Relaxed crystal structures

Sn2O (P4/nmm), relaxed in r2SCAN+rVV10:
{"group": "P4/nmm", "origin": 2, "cell": {"a": 3.674, "c": 9.142}, "sites": [["Sn", "2c", 0.25, 0.25, 0.131], ["Sn", "2c", 0.25, 0.25, 0.6038], ["O", "2a", 0.75, 0.25, 0]]}

Sn2O (C222), relaxed in r2SCAN+rVV10:
{"group": "C222", "cell": {"a": 6.618, "b": 6.971, "c": 19.087}, "sites": [["Sn", "2a", 0, 0, 0], ["Sn", "4j", 0, 0.5, 0.0868], ["Sn", "4i", 0, 0, 0.1659], ["Sn", "4k", 0.25, 0.25, 0.2515], ["Sn", "4j", 0, 0.5, 0.3349], ["Sn", "4k", 0.25, 0.75, 0.4177], ["Sn", "2d", 0, 0, 0.5], ["O", "4e", 0.3089, 0, 0], ["O", "8l", -0.0183, 0.1848, 0.0841]]}

Sn2O (P-1), relaxed in r2SCAN+rVV10:
{"group": "P-1", "cell": {"a": 4.709, "b": 6.571, "c": 19.003, "alpha": 87.03, "beta": 82.5, "gamma": 89.51}, "sites": [["Sn", "1a", 0, 0, 0], ["Sn", "1c", 0, 0.5, 0], ["Sn", "2i", 0.421, 0.234, 0.1245], ["Sn", "2i", 0.4297, 0.728, 0.1314], ["Sn", "2i", 0.8839, 0.868, 0.2447], ["Sn", "2i", 0.3653, 0.1046, 0.2779], ["Sn", "2i", 0.8128, 0.6463, 0.3779], ["Sn", "2i", 0.3143, 0.4054, 0.3799], ["Sn", "2i", 0.2494, 0.1221, 0.4993], ["O", "2i", 0.2809, 0.9887, 0.0756], ["O", "2i", 0.2698, 0.4895, 0.0755], ["O", "2i", 0.7903, 0.2421, 0.0541], ["O", "2i", 0.788, 0.7445, 0.049]]}

Sn2O (C2), relaxed in r2SCAN+rVV10:
{"group": "C2", "cell": {"a": 6.694, "b": 6.655, "c": 82.041, "beta": 89.63}, "sites": [["Sn", "2a", 0, 0.5, 0], ["Sn", "4c", 0.9985, 0, 0.0196], ["Sn", "4c", 0.4969, -0.0001, 0.0392], ["Sn", "4c", 0.9953, 0.0003, 0.0587], ["Sn", "4c", 0.4942, 0.0008, 0.0784], ["Sn", "4c", 0.9933, -0.0006, 0.0977], ["Sn", "4c", 0.4904, -0.0081, 0.1178], ["Sn", "4c", 0.9841, 0.9349, 0.1371], ["Sn", "4c", -0.0561, 0.3459, 0.1512], ["Sn", "4c", 0.2846, 0.1888, 0.1686], ["Sn", "4c", 0.5368, 0.4319, 0.1885], ["Sn", "4c", 0.7685, 0.1652, 0.2079], ["Sn", "4c", 0.0169, 0.4155, 0.2274], ["Sn", "4c", 0.2692, 0.1693, 0.2469], ["Sn", "4c", 0.5178, 0.419, 0.2664], ["Sn", "4c", 0.7662, 0.1689, 0.2858], ["Sn", "4c", 0.0147, 0.4188, 0.3053], ["Sn", "4c", 0.2635, 0.1692, 0.3248], ["Sn", "4c", 0.512, 0.4192, 0.3442], ["Sn", "4c", 0.7606, 0.1693, 0.3637], ["Sn", "4c", 0.0091, 0.4192, 0.3832], ["Sn", "4c", 0.2576, 0.1693, 0.4027], ["Sn", "4c", 0.5061, 0.4193, 0.4221], ["Sn", "4c", 0.7546, 0.1694, 0.4416], ["Sn", "4c", 0.003, 0.4193, 0.4611], ["Sn", "4c", 0.2515, 0.1694, 0.4805], ["Sn", "2b", 0, 0.9194, 0.5], ["O", "4c", 0.1943, -0.0001, 0], ["O", "4c", 0.998, 0.3059, 0.0196], ["O", "4c", 0.9989, 0.694, 0.0196], ["O", "4c", 0.1912, 0.001, 0.0391], ["O", "4c", 0.8026, -0.0009, 0.0391], ["O", "4c", 0.9936, 0.3062, 0.0588], ["O", "4c", 0.9975, 0.6942, 0.0587], ["O", "4c", 0.1884, 0.0026, 0.0782], ["O", "4c", 0.7998, -0.0047, 0.0782], ["O", "4c", 0.9842, 0.3056, 0.0978], ["O", "4c", 0.998, 0.6915, 0.0983], ["O", "4c", 0.1791, 1.0134, 0.1176], ["O", "4c", 0.7989, 0.9907, 0.1171]]}

Sn2O (P4/nmm), relaxed in r2SCAN+rVV10:
{"group": "P4/nmm", "origin": 2, "cell": {"a": 3.879, "c": 111.172}, "sites": [["Sn", "2c", 0.25, 0.25, 0.01], ["Sn", "2c", 0.25, 0.25, 0.0522], ["Sn", "2c", 0.25, 0.25, 0.0943], ["Sn", "2c", 0.25, 0.25, 0.1364], ["Sn", "2c", 0.25, 0.25, 0.1786], ["Sn", "2c", 0.25, 0.25, 0.2207], ["Sn", "2c", 0.25, 0.25, 0.263], ["Sn", "2c", 0.25, 0.25, 0.9679], ["Sn", "2c", 0.25, 0.25, 0.9258], ["Sn", "2c", 0.25, 0.25, 0.8837], ["Sn", "2c", 0.25, 0.25, 0.8415], ["Sn", "2c", 0.25, 0.25, 0.7994], ["Sn", "2c", 0.25, 0.25, 0.7572], ["Sn", "2c", 0.25, 0.25, 0.2985], ["Sn", "2c", 0.25, 0.25, 0.3241], ["Sn", "2c", 0.25, 0.25, 0.3674], ["Sn", "2c", 0.25, 0.25, 0.393], ["Sn", "2c", 0.25, 0.25, 0.4359], ["Sn", "2c", 0.25, 0.25, 0.4614], ["Sn", "2c", 0.25, 0.25, 0.5043], ["Sn", "2c", 0.25, 0.25, 0.5299], ["Sn", "2c", 0.25, 0.25, 0.5728], ["Sn", "2c", 0.25, 0.25, 0.5983], ["Sn", "2c", 0.25, 0.25, 0.6414], ["Sn", "2c", 0.25, 0.25, 0.6669], ["Sn", "2c", 0.25, 0.25, 0.714], ["O", "2a", 0.75, 0.25, 0], ["O", "4f", 0.75, 0.25, 0.0421], ["O", "4f", 0.75, 0.25, 0.0843], ["O", "4f", 0.75, 0.25, 0.1264], ["O", "4f", 0.75, 0.25, 0.1685], ["O", "4f", 0.75, 0.25, 0.2107], ["O", "4f", 0.75, 0.25, 0.2528]]}

Sn2O (P42/mcm), relaxed in r2SCAN+rVV10:
{"group": "P4_2/mcm", "cell": {"a": 4.741, "c": 5.431}, "sites": [["Sn", "4i", 0.2579, 0.2579, 0], ["O", "2b", 0, 0, 0.25]]}

Sn2O (P-1), relaxed in r2SCAN+rVV10:
{"group": "P-1", "cell": {"a": 4.682, "b": 6.476, "c": 56.4, "alpha": 89.13, "beta": 87.35, "gamma": 89.9}, "sites": [["Sn", "1a", 0, 0, 0], ["Sn", "1c", 0, 0.5, 0], ["Sn", "2i", 0.4754, 0.2441, 0.0422], ["Sn", "2i", 0.4774, 0.7448, 0.0423], ["Sn", "2i", 0.9544, 0.9877, 0.0846], ["Sn", "2i", 0.9514, 0.4903, 0.0844], ["Sn", "2i", 0.4219, 0.2367, 0.127], ["Sn", "2i", 0.4263, 0.7299, 0.1288], ["Sn", "2i", 0.9296, 0.8681, 0.1677], ["Sn", "2i", 0.4251, 0.1153, 0.1782], ["Sn", "2i", 0.9092, 0.6681, 0.2128], ["Sn", "2i", 0.4097, 0.4231, 0.2134], ["Sn", "2i", 0.3858, 0.156, 0.2538], ["Sn", "2i", 0.8861, 0.9089, 0.2542], ["Sn", "2i", 0.3638, 0.4035, 0.2949], ["Sn", "2i", 0.8633, 0.6509, 0.2951], ["Sn", "2i", 0.3407, 0.1453, 0.3359], ["Sn", "2i", 0.841, 0.8977, 0.3361], ["Sn", "2i", 0.3183, 0.3923, 0.3769], ["Sn", "2i", 0.8179, 0.64, 0.3771], ["Sn", "2i", 0.2953, 0.1346, 0.4179], ["Sn", "2i", 0.7956, 0.8869, 0.4181], ["Sn", "2i", 0.2729, 0.3815, 0.4589], ["Sn", "2i", 0.7725, 0.6292, 0.459], ["Sn", "2i", 0.2498, 0.1239, 0.4999], ["O", "2i", 0.7942, 0.248, 0.0162], ["O", "2i", 0.7944, 0.748, 0.0162], ["O", "2i", 0.2881, 0.9966, 0.0262], ["O", "2i", 0.2878, 0.4968, 0.0262], ["O", "2i", 0.664, 0.9933, 0.0586], ["O", "2i", 0.6625, 0.4912, 0.0586], ["O", "2i", 0.159, 0.2407, 0.0687], ["O", "2i", 0.162, 0.741, 0.0685], ["O", "2i", 0.7529, 0.2366, 0.1019], ["O", "2i", 0.7477, 0.7375, 0.1009], ["O", "2i", 0.2471, 0.9871, 0.1112], ["O", "2i", 0.2332, 0.484, 0.1113]]}

Sn2O (P21/c), relaxed in r2SCAN+rVV10:
{"group": "P2_1/c", "cell": {"a": 56.376, "b": 4.624, "c": 5.836, "beta": 90.97}, "sites": [["Sn", "4e", 0.0182, 0.3372, 0.2528], ["Sn", "4e", 0.0556, 0.834, 0.2586], ["Sn", "4e", 0.0923, 0.1616, 0.7646], ["Sn", "4e", 0.1288, 0.8319, 0.2711], ["Sn", "4e", 0.1666, 0.3324, 0.2769], ["Sn", "4e", 0.2016, 0.6461, 0.7828], ["Sn", "4e", 0.2478, 0.1387, 0.2904], ["Sn", "4e", 0.2805, 0.6507, 0.3002], ["Sn", "4e", 0.3323, 0.0056, 0.31], ["Sn", "4e", 0.3801, 0.4998, 0.1337], ["Sn", "4e", 0.4274, 0.5006, 0.4487], ["Sn", "4e", 0.4752, 0.5062, 0.7743], ["O", "4e", 0.3469, 0.6927, 0.1038], ["O", "4e", 0.3655, 0.2044, 0.3513], ["O", "4e", 0.3947, 0.7011, 0.4194], ["O", "4e", 0.4128, 0.2008, 0.6628], ["O", "4e", 0.4419, 0.7033, 0.7317], ["O", "4e", 0.4608, 0.1894, 0.9777]]}
